Relaxed surfaces of BiCrO3 (Pnma)

Miller indices refer to the conventional cell with roughly a = 5.5 Å, b = 7.7 Å, c = 5.4 Å. A slab's termination, or an adsorbate's site, needn't be the most stable one. Unless it was free, the lattice is the bulk crystal's, which may come from another functional.

A (100) slab with H2O added as an adsorbate (16 Bi, 16 Cr, 2 H and 49 O atoms), relaxed in r2SCAN+U with the first 24 atoms held:
83
Lattice="5.4038 7.7413 0 -5.4038 7.7413 0 0 0 25.0883" pbc="T T F"
O 0.97 4.042 6.173
O -4.434 7.567 6.174
O 0.972 7.567 6.172
O 0.973 11.783 6.17
Bi 0.012 1.935 6.651
Bi 0.013 9.675 6.65
O -2.26 5.805 6.972
O 3.143 5.804 6.973
Cr 2.54 3.929 7.204
Bi -0.006 5.807 7.236
Cr -2.863 7.68 7.204
Cr 2.542 7.68 7.205
O -3.307 9.675 7.245
O 2.097 9.676 7.247
Cr 2.542 11.67 7.204
Bi -0.005 13.543 7.235
O -1.046 3.421 8.178
O -1.045 8.187 8.175
O 4.357 8.189 8.179
O -1.045 11.164 8.174
O 1.712 4.143 8.865
O -3.692 7.464 8.865
O 1.712 7.466 8.866
O 1.711 11.889 8.863
Bi -2.568 9.674 9.623
Bi 2.843 9.675 9.62
O -0.428 5.805 9.706
O -0.426 13.547 9.707
Cr 0.036 3.858 9.875
Cr -5.368 7.751 9.871
Cr 0.035 7.752 9.871
Cr 0.034 11.601 9.87
O 0.493 1.934 10.068
O 0.49 9.676 10.065
Bi -2.64 5.798 10.226
Bi 2.758 5.798 10.229
O -1.604 3.581 11.012
O -1.6 8.035 11.018
O 3.814 8.047 11.028
O -1.603 11.32 11.01
O 1.11 4.189 11.563
O -4.307 7.449 11.58
O 1.103 7.447 11.575
O 1.099 11.905 11.574
Bi 0.044 1.906 12.374
Bi 0.072 9.671 12.358
O -2.21 5.805 12.525
O 3.2 5.806 12.527
Cr -2.668 3.88 12.719
Cr -2.666 7.73 12.715
Cr 2.746 7.731 12.725
Cr -2.666 11.622 12.709
O -3.133 9.675 12.868
O 2.28 9.675 12.874
Bi 0.134 5.803 12.964
Bi 0.136 13.546 12.975
O -0.986 3.601 13.718
O -0.994 8.018 13.734
O -0.996 11.323 13.727
O 4.402 8.034 13.762
O 1.665 4.318 14.405
O -3.745 7.289 14.414
O 1.661 7.299 14.422
O 1.65 12.049 14.408
Bi -2.685 9.678 15.319
O -0.616 13.538 15.327
Cr -0.152 3.806 15.379
O -0.592 5.804 15.35
Cr -0.16 7.799 15.393
Cr 5.301 7.778 15.431
Bi 2.715 9.652 15.353
Cr -0.153 11.545 15.382
O 0.471 1.95 15.609
O 0.451 9.671 15.627
Bi -2.68 5.798 15.942
Bi 2.707 5.782 15.918
O -1.711 3.665 16.421
O -1.736 7.916 16.433
O -1.731 11.43 16.416
O 3.664 7.914 16.48
O -4.841 7.487 17.455
H 5.008 7.705 17.62
H -4.327 8.226 17.803

A (100) slab with H2O added as an adsorbate (16 Bi, 16 Cr, 2 H and 49 O atoms), relaxed in r2SCAN+U with the first 24 atoms held:
83
Lattice="5.4038 7.7413 0 -5.4038 7.7413 0 0 0 25.0883" pbc="T T F"
O 0.97 4.042 6.173
O -4.434 7.567 6.174
O 0.972 7.567 6.172
O 0.973 11.783 6.17
Bi 0.012 1.935 6.651
Bi 0.013 9.675 6.65
O -2.26 5.805 6.972
O 3.143 5.804 6.973
Cr 2.54 3.929 7.204
Bi -0.006 5.807 7.236
Cr -2.863 7.68 7.204
Cr 2.542 7.68 7.205
O -3.307 9.675 7.245
O 2.097 9.676 7.247
Cr 2.542 11.67 7.204
Bi -0.005 13.543 7.235
O -1.046 3.421 8.178
O -1.045 8.187 8.175
O 4.357 8.189 8.179
O -1.045 11.164 8.174
O 1.712 4.143 8.865
O -3.692 7.464 8.865
O 1.712 7.466 8.866
O 1.711 11.889 8.863
Bi -2.562 9.68 9.622
Bi 2.841 9.672 9.62
O -0.423 5.805 9.706
O -0.432 13.546 9.707
Cr 0.035 3.858 9.87
Cr -5.369 7.749 9.871
Cr 0.036 7.751 9.871
Cr 0.035 11.602 9.871
O 0.491 1.931 10.07
O 0.491 9.677 10.066
Bi -2.639 5.806 10.229
Bi 2.764 5.805 10.233
O -1.599 3.572 11.017
O -1.599 8.038 11.016
O 3.803 8.029 11.016
O -1.597 11.318 11.018
O 1.095 4.156 11.574
O -4.303 7.426 11.573
O 1.099 7.452 11.577
O 1.1 11.919 11.573
Bi 0.063 1.947 12.361
Bi 0.058 9.674 12.36
O -2.201 5.804 12.529
O 3.183 5.804 12.534
Cr -2.668 3.885 12.714
Cr -2.664 7.727 12.716
Cr 2.734 7.735 12.721
Cr -2.677 11.615 12.727
O -3.129 9.667 12.865
O 2.277 9.681 12.879
Bi 0.154 5.804 12.98
Bi 0.134 13.557 12.967
O -1.004 3.583 13.733
O -0.991 8.025 13.724
O 4.415 8.005 13.733
O -1.013 11.32 13.754
O 1.634 4.265 14.397
O -3.75 7.29 14.405
O 1.652 7.328 14.407
O 1.658 12.046 14.415
O -0.583 5.813 15.341
Bi -2.696 9.703 15.345
Bi 2.71 9.7 15.334
Cr -0.141 3.808 15.377
Cr -0.148 7.815 15.379
Cr 5.267 7.801 15.385
Cr -0.14 11.554 15.388
O -0.573 13.545 15.383
O 0.449 1.93 15.628
O 0.467 9.686 15.622
Bi -2.666 5.812 15.934
Bi 2.749 5.89 15.991
O -1.726 3.711 16.415
O -1.725 7.926 16.408
O 3.693 7.911 16.438
O -1.689 11.408 16.471
H -1.722 12.193 18.084
O 3.307 5.237 18.546
H -1.372 13.461 18.95

A (100) slab with H2O added as an adsorbate (16 Bi, 16 Cr, 2 H and 49 O atoms), relaxed in r2SCAN+U with the first 24 atoms held:
83
Lattice="5.4038 7.7413 0 -5.4038 7.7413 0 0 0 25.0883" pbc="T T F"
O 0.97 4.042 6.173
O -4.434 7.567 6.174
O 0.972 7.567 6.172
O 0.973 11.783 6.17
Bi 0.012 1.935 6.651
Bi 0.013 9.675 6.65
O -2.26 5.805 6.972
O 3.143 5.804 6.973
Cr 2.54 3.929 7.204
Bi -0.006 5.807 7.236
Cr -2.863 7.68 7.204
Cr 2.542 7.68 7.205
O -3.307 9.675 7.245
O 2.097 9.676 7.247
Cr 2.542 11.67 7.204
Bi -0.005 13.543 7.235
O -1.046 3.421 8.178
O -1.045 8.187 8.175
O 4.357 8.189 8.179
O -1.045 11.164 8.174
O 1.712 4.143 8.865
O -3.692 7.464 8.865
O 1.712 7.466 8.866
O 1.711 11.889 8.863
Bi -2.565 9.672 9.625
Bi 2.839 9.67 9.621
O -0.433 5.807 9.704
O -0.423 13.547 9.71
Cr 0.036 3.855 9.878
Cr -5.368 7.753 9.87
Cr 0.032 7.756 9.87
Cr 0.037 11.602 9.877
O 0.492 1.935 10.087
O 0.493 9.677 10.064
Bi -2.644 5.787 10.214
Bi 2.754 5.787 10.226
O -1.611 3.595 10.99
O 3.815 8.035 11.027
O -1.586 8.061 11.025
O -1.607 11.32 11.014
O 1.11 4.206 11.562
O 1.092 7.442 11.573
O -4.309 7.473 11.591
O 1.105 11.904 11.565
Bi 0.044 1.875 12.403
Bi 0.078 9.674 12.368
O -2.18 5.811 12.509
O 3.183 5.8 12.54
Cr -2.66 3.874 12.681
Cr -2.65 7.736 12.727
Cr 2.745 7.722 12.714
Cr -2.67 11.618 12.711
O 2.308 9.67 12.84
Bi 0.113 5.814 12.949
O -3.135 9.678 12.896
Bi 0.106 13.611 12.981
O -0.985 3.652 13.693
O -1.018 11.284 13.746
O -0.987 8.023 13.766
O 4.409 7.977 13.755
O -3.718 7.271 14.361
O 1.669 7.308 14.44
O 1.661 12.021 14.376
O 1.704 4.222 14.462
Bi 2.81 9.559 15.322
Bi -2.775 9.809 15.325
O -0.54 13.501 15.333
Cr -0.151 3.843 15.353
O -0.591 5.85 15.38
Cr -0.084 7.812 15.392
Cr -0.134 11.503 15.375
Cr 0.01 0.021 15.499
O 0.397 1.999 15.507
O 0.556 9.668 15.565
Bi -2.743 5.591 15.834
Bi 2.805 5.84 15.98
O -1.737 3.653 16.392
O -1.7 11.436 16.424
O 3.723 7.863 16.474
O -1.388 8.245 16.733
O -4.187 7.543 17.021
H -2.146 7.797 17.133
H -4.66 7.701 17.845

A (100) slab with NH3 added as an adsorbate (16 Bi, 16 Cr, 3 H, 1 N and 48 O atoms), relaxed in r2SCAN+U with the first 24 atoms held:
84
Lattice="5.4038 7.7413 0 -5.4038 7.7413 0 0 0 25.0883" pbc="T T F"
O 0.97 4.042 6.173
O -4.434 7.567 6.174
O 0.972 7.567 6.172
O 0.973 11.783 6.17
Bi 0.012 1.935 6.651
Bi 0.013 9.675 6.65
O -2.26 5.805 6.972
O 3.143 5.804 6.973
Cr 2.54 3.929 7.204
Bi -0.006 5.807 7.236
Cr -2.863 7.68 7.204
Cr 2.542 7.68 7.205
O -3.307 9.675 7.245
O 2.097 9.676 7.247
Cr 2.542 11.67 7.204
Bi -0.005 13.543 7.235
O -1.046 3.421 8.178
O -1.045 8.187 8.175
O 4.357 8.189 8.179
O -1.045 11.164 8.174
O 1.712 4.143 8.865
O -3.692 7.464 8.865
O 1.712 7.466 8.866
O 1.711 11.889 8.863
Bi -2.563 9.677 9.627
Bi 2.844 9.674 9.622
O -0.423 5.807 9.716
O -0.425 13.545 9.716
Cr 0.035 3.859 9.874
Cr -5.368 7.752 9.874
Cr 0.037 7.755 9.871
Cr 0.038 11.598 9.871
O 0.489 1.934 10.073
O 0.494 9.677 10.067
Bi -2.641 5.805 10.229
Bi 2.764 5.804 10.23
O -1.608 3.59 11.004
O -1.593 8.046 11.026
O 3.795 8.019 11.003
O -1.594 11.308 11.026
O 1.102 4.156 11.583
O 1.102 7.444 11.57
O -4.3 7.452 11.581
O 1.105 11.913 11.567
Bi 0.105 1.939 12.375
Bi 0.045 9.677 12.364
O -2.206 5.811 12.527
O 3.196 5.801 12.527
Cr -2.663 3.881 12.705
Cr -2.661 7.746 12.741
Cr 2.741 7.731 12.706
Cr -2.662 11.609 12.742
Bi 0.122 5.815 12.946
O -3.12 9.677 12.876
O 2.277 9.677 12.877
Bi 0.124 13.546 12.945
O -0.99 3.614 13.707
O -0.968 8.002 13.727
O 4.417 7.996 13.703
O -0.972 11.349 13.731
O 1.674 4.32 14.439
O -3.73 7.289 14.434
O 1.681 7.31 14.422
O 1.683 12.043 14.422
O -0.597 5.809 15.33
Bi 2.717 9.682 15.33
O -0.595 13.549 15.329
Cr -0.158 3.821 15.36
Cr -0.136 7.801 15.383
Cr 5.247 7.796 15.359
Cr -0.132 11.558 15.382
O 0.377 1.937 15.547
Bi -2.717 9.687 15.582
O 0.466 9.679 15.629
Bi -2.682 5.788 15.916
Bi 2.724 5.835 15.915
O -1.709 3.703 16.43
O 3.695 7.913 16.428
O -1.665 7.899 16.476
O -1.657 11.464 16.478
N -3.316 9.711 18.025
H 1.106 1.971 18.278
H -2.856 8.889 18.402
H -2.852 10.531 18.402

A (100) slab with NH3 added as an adsorbate (16 Bi, 16 Cr, 3 H, 1 N and 48 O atoms), relaxed in r2SCAN+U with the first 24 atoms held:
84
Lattice="5.4038 7.7413 0 -5.4038 7.7413 0 0 0 25.0883" pbc="T T F"
O 0.97 4.042 6.173
O -4.434 7.567 6.174
O 0.972 7.567 6.172
O 0.973 11.783 6.17
Bi 0.012 1.935 6.651
Bi 0.013 9.675 6.65
O -2.26 5.805 6.972
O 3.143 5.804 6.973
Cr 2.54 3.929 7.204
Bi -0.006 5.807 7.236
Cr -2.863 7.68 7.204
Cr 2.542 7.68 7.205
O -3.307 9.675 7.245
O 2.097 9.676 7.247
Cr 2.542 11.67 7.204
Bi -0.005 13.543 7.235
O -1.046 3.421 8.178
O -1.045 8.187 8.175
O 4.357 8.189 8.179
O -1.045 11.164 8.174
O 1.712 4.143 8.865
O -3.692 7.464 8.865
O 1.712 7.466 8.866
O 1.711 11.889 8.863
Bi -2.563 9.68 9.62
Bi 2.842 9.669 9.62
O -0.422 5.805 9.705
O -0.435 13.546 9.705
Cr 0.035 3.858 9.87
Cr -5.37 7.748 9.872
Cr 0.034 7.751 9.869
Cr 0.034 11.603 9.871
O 0.492 1.93 10.069
O 0.49 9.679 10.068
Bi -2.639 5.806 10.231
Bi 2.764 5.803 10.235
O -1.599 3.569 11.016
O -1.601 8.039 11.015
O 3.805 8.03 11.018
O -1.6 11.322 11.017
O 1.094 4.151 11.576
O -4.304 7.418 11.573
O 1.093 7.459 11.576
O 1.099 11.931 11.573
Bi 0.057 1.947 12.36
Bi 0.058 9.665 12.359
O -2.194 5.805 12.531
O 3.173 5.805 12.538
Cr -2.667 3.885 12.715
Cr -2.666 7.724 12.715
Cr 2.726 7.737 12.728
Cr -2.678 11.614 12.727
O -3.129 9.664 12.874
O 2.273 9.687 12.872
Bi 0.167 5.808 12.988
Bi 0.132 13.547 12.965
O -1.008 3.572 13.731
O -1.005 8.033 13.729
O 4.403 8.015 13.747
O -1.002 11.335 13.749
O 1.626 4.249 14.392
O -3.743 7.3 14.411
O 1.625 7.357 14.389
O 1.661 12.049 14.411
O -0.588 5.804 15.338
Bi -2.699 9.688 15.333
Bi 2.705 9.67 15.333
Cr -0.147 3.8 15.373
Cr -0.147 7.81 15.373
Cr 5.268 7.8 15.39
Cr -0.136 11.552 15.39
O -0.542 13.546 15.414
O 0.46 1.927 15.635
O 0.459 9.683 15.637
Bi -2.67 5.808 15.928
Bi 2.785 5.804 16.036
O -1.724 3.694 16.422
O -1.725 7.915 16.42
O 3.707 7.913 16.459
O -1.696 11.442 16.461
N 3.463 5.834 18.589
H 4.024 6.677 18.621
H -1.356 12.75 18.659
H 2.812 5.841 19.363

A (100) slab with NH3 added as an adsorbate (16 Bi, 16 Cr, 3 H, 1 N and 48 O atoms), relaxed in r2SCAN+U with the first 24 atoms held:
84
Lattice="5.4038 7.7413 0 -5.4038 7.7413 0 0 0 25.0883" pbc="T T F"
O 0.97 4.042 6.173
O -4.434 7.567 6.174
O 0.972 7.567 6.172
O 0.973 11.783 6.17
Bi 0.012 1.935 6.651
Bi 0.013 9.675 6.65
O -2.26 5.805 6.972
O 3.143 5.804 6.973
Cr 2.54 3.929 7.204
Bi -0.006 5.807 7.236
Cr -2.863 7.68 7.204
Cr 2.542 7.68 7.205
O -3.307 9.675 7.245
O 2.097 9.676 7.247
Cr 2.542 11.67 7.204
Bi -0.005 13.543 7.235
O -1.046 3.421 8.178
O -1.045 8.187 8.175
O 4.357 8.189 8.179
O -1.045 11.164 8.174
O 1.712 4.143 8.865
O -3.692 7.464 8.865
O 1.712 7.466 8.866
O 1.711 11.889 8.863
Bi -2.569 9.679 9.624
Bi 2.843 9.672 9.62
O -0.424 5.803 9.705
O -0.429 13.545 9.706
Cr 0.036 3.858 9.87
Cr 0.034 7.748 9.872
Cr -5.367 7.752 9.876
Cr 0.035 11.598 9.869
O 0.492 1.933 10.074
O 0.491 9.674 10.064
Bi -2.647 5.813 10.227
Bi 2.764 5.816 10.226
O -1.586 3.563 11.03
O -1.601 8.035 11.013
O 3.795 8.02 11.003
O -1.598 11.311 11.02
O 1.09 4.157 11.586
O -4.288 7.409 11.557
O 1.095 7.444 11.576
O 1.107 11.904 11.569
Bi 0.041 1.982 12.385
Bi 0.069 9.672 12.354
O -2.204 5.803 12.53
O 3.191 5.803 12.524
Cr -2.657 3.88 12.721
Cr -2.667 7.729 12.709
Cr 2.737 7.729 12.707
Cr -2.665 11.621 12.716
O -3.138 9.675 12.863
O 2.285 9.677 12.86
Bi 0.131 5.78 12.989
Bi 0.14 13.551 12.952
O -1.002 8.029 13.738
O 4.419 8 13.707
O -1.004 11.319 13.74
O -0.995 3.596 13.772
O 1.659 4.33 14.412
O -3.743 7.287 14.395
O 1.659 7.303 14.405
O 1.65 12.049 14.417
Bi -2.683 9.667 15.316
Bi 2.715 9.721 15.333
O -0.597 13.545 15.339
O -0.598 5.818 15.368
Cr -0.16 7.815 15.394
Cr 5.259 7.802 15.364
Cr -0.175 11.55 15.399
Cr -0.095 3.831 15.489
O 0.462 1.905 15.594
O 0.451 9.685 15.63
Bi -2.696 5.793 15.915
Bi 2.722 5.874 15.889
O -1.775 3.698 16.443
O -1.728 7.929 16.429
O 3.698 7.944 16.414
O -1.745 11.426 16.448
N 0.736 3.911 17.481
H 1.731 3.736 17.624
H 0.207 3.125 17.85
H 0.463 4.728 18.017

A (100) slab (16 Bi, 16 Cr and 48 O atoms), relaxed in r2SCAN+U with the first 24 atoms held:
80
Lattice="5.4038 7.7413 0 -5.4038 7.7413 0 0 0 25.0883" pbc="T T F"
O 0.97 4.042 6.173
O -4.434 7.567 6.174
O 0.972 7.567 6.172
O 0.973 11.783 6.17
Bi 0.012 1.935 6.651
Bi 0.013 9.675 6.65
O -2.26 5.805 6.972
O 3.143 5.804 6.973
Cr 2.54 3.929 7.204
Bi -0.006 5.807 7.236
Cr -2.863 7.68 7.204
Cr 2.542 7.68 7.205
O -3.307 9.675 7.245
O 2.097 9.676 7.247
Cr 2.542 11.67 7.204
Bi -0.005 13.543 7.235
O -1.046 3.421 8.178
O -1.045 8.187 8.175
O 4.357 8.189 8.179
O -1.045 11.164 8.174
O 1.712 4.143 8.865
O -3.692 7.464 8.865
O 1.712 7.466 8.866
O 1.711 11.889 8.863
Bi -2.563 9.679 9.621
Bi 2.841 9.675 9.622
O -0.424 5.804 9.708
O -0.427 13.546 9.707
Cr 0.036 3.859 9.871
Cr -5.368 7.751 9.872
Cr 0.035 7.751 9.872
Cr 0.036 11.6 9.871
O 0.492 1.933 10.068
O 0.491 9.676 10.065
Bi -2.642 5.812 10.229
Bi 2.766 5.813 10.228
O -1.597 3.567 11.02
O -1.601 8.033 11.014
O 3.801 8.029 11.013
O -1.598 11.312 11.018
O 1.097 4.157 11.579
O -4.298 7.435 11.569
O 1.102 7.443 11.573
O 1.102 11.905 11.574
Bi 0.064 1.947 12.363
Bi 0.062 9.679 12.362
O -2.209 5.804 12.525
O 3.191 5.804 12.523
Cr -2.667 3.88 12.718
Cr -2.666 7.729 12.719
Cr 2.738 7.729 12.719
Cr -2.666 11.621 12.718
O -3.128 9.675 12.877
O 2.277 9.675 12.883
Bi 0.14 5.806 12.97
Bi 0.138 13.552 12.969
O -0.993 3.592 13.729
O -0.99 8.016 13.725
O 4.416 8.009 13.723
O -0.993 11.332 13.727
O 1.653 4.317 14.414
O -3.75 7.289 14.411
O 1.656 7.291 14.415
O 1.656 12.056 14.416
O -0.607 5.806 15.344
O -0.606 13.545 15.344
Cr -0.161 3.81 15.388
Cr -0.161 7.802 15.386
Cr 5.243 7.802 15.386
Bi -2.705 9.681 15.355
Bi 2.696 9.682 15.356
Cr -0.162 11.553 15.387
O 0.441 1.935 15.619
O 0.442 9.677 15.618
Bi -2.691 5.807 15.938
Bi 2.714 5.811 15.94
O -1.732 3.697 16.42
O -1.732 7.916 16.417
O 3.673 7.915 16.419
O -1.732 11.438 16.42
